Relaxed structures: I41/a BaMoO4(001) on Ibam SiS2(010)

1 cell of BaMoO4(001) on 1 of SiS2(010), with [010] along [001]; the film is strained by −0.1% and −1.1% in the plane and −0.1% along its normal. The learned potential PET-MAD placed the film on the substrate, for up to three pairs of terminations. DFT then relaxed up to 6 Å on each side of the interface, with the rest of the substrate held and the rest of the film rigid, and the same atoms of each slab alone.

The interface (6 Ba, 6 Mo, 24 O, 16 S and 8 Si atoms), relaxed in r2SCAN+rVV10:
60
Lattice="5.5245 0 0 0 5.5796 0 0 0 50.4" pbc="T T F"
S 2.76 1.646 6.979
S 5.522 3.941 6.983
Si 1.379 2.792 8.133
Si 4.141 2.793 8.133
S 5.522 1.631 9.269
S 2.759 3.947 9.274
S 2.762 1.167 11.843
S 0 4.412 11.843
Si 1.381 0 12.971
Si 4.143 0 12.971
S 0 1.167 14.099
S 2.762 4.412 14.099
S 2.762 1.623 16.59
S 0 3.957 16.59
Si 1.381 2.79 17.718
Si 4.143 2.79 17.718
S 0 1.623 18.846
S 2.762 3.957 18.846
S 2.755 1.16 21.401
S 0.048 4.414 21.399
Si 4.164 5.576 22.491
Si 1.402 5.575 22.577
S 5.511 1.183 23.647
S 2.818 4.387 23.646
O 2.208 1.594 25.768
O 0.604 3.967 25.768
Ba 4.173 5.575 26.703
Mo 1.409 2.782 26.786
O 0.135 1.972 27.741
O 2.691 3.594 27.732
O 2.68 0.739 28.86
O 0.144 4.828 28.859
Ba 4.172 2.785 29.863
Mo 1.411 5.575 29.854
O 0.664 1.252 30.856
O 2.158 4.321 30.857
O 3.426 1.252 31.993
O 4.917 4.318 31.99
Ba 1.407 2.783 32.999
Mo 4.169 5.573 32.995
O 5.419 0.742 34.003
O 2.916 4.824 34.002
O 5.419 3.534 35.145
O 2.917 2.034 35.151
Mo 4.17 2.784 36.155
Ba 1.408 5.573 36.152
O 4.92 1.531 37.161
O 3.427 4.041 37.16
O 2.154 1.528 38.295
O 0.663 4.042 38.297
Mo 1.409 2.784 39.297
Ba 4.171 5.576 39.303
O 0.136 2.054 40.294
O 2.682 3.516 40.292
O 2.716 0.776 41.46
O 0.101 4.793 41.458
Mo 1.407 5.575 42.401
Ba 4.17 2.788 42.467
O 0.649 1.222 43.398
O 2.163 4.348 43.399

The strained slab of I41/a BaMoO4(001) alone (6 Ba, 6 Mo and 24 O atoms), relaxed in r2SCAN+rVV10:
36
Lattice="5.5245 0 0 0 5.5796 0 0 0 30.72" pbc="T T F"
O 2.168 1.561 6.536
O 0.652 4.014 6.54
Mo 1.409 2.785 7.536
Ba 4.169 5.574 7.47
O 0.102 2.002 8.477
O 2.716 3.566 8.48
O 2.682 0.728 9.642
O 0.136 4.842 9.645
Ba 4.172 2.784 10.634
Mo 1.411 5.574 10.638
O 0.666 1.251 11.64
O 2.159 4.32 11.641
O 3.428 1.252 12.777
O 4.918 4.317 12.775
Ba 1.409 2.783 13.784
Mo 4.171 5.572 13.78
O 5.421 0.742 14.787
O 2.918 4.824 14.787
O 2.919 2.033 15.935
O 5.421 3.533 15.93
Mo 4.172 2.784 16.94
Ba 1.409 5.572 16.936
O 4.922 1.531 17.945
O 3.429 4.041 17.944
O 2.156 1.528 19.079
O 0.665 4.042 19.082
Mo 1.411 2.784 20.082
Ba 4.172 5.575 20.087
O 0.138 2.053 21.078
O 2.684 3.515 21.076
O 2.718 0.776 22.245
O 0.103 4.792 22.242
Mo 1.409 5.575 23.185
Ba 4.172 2.787 23.251
O 0.651 1.222 24.182
O 2.165 4.348 24.184
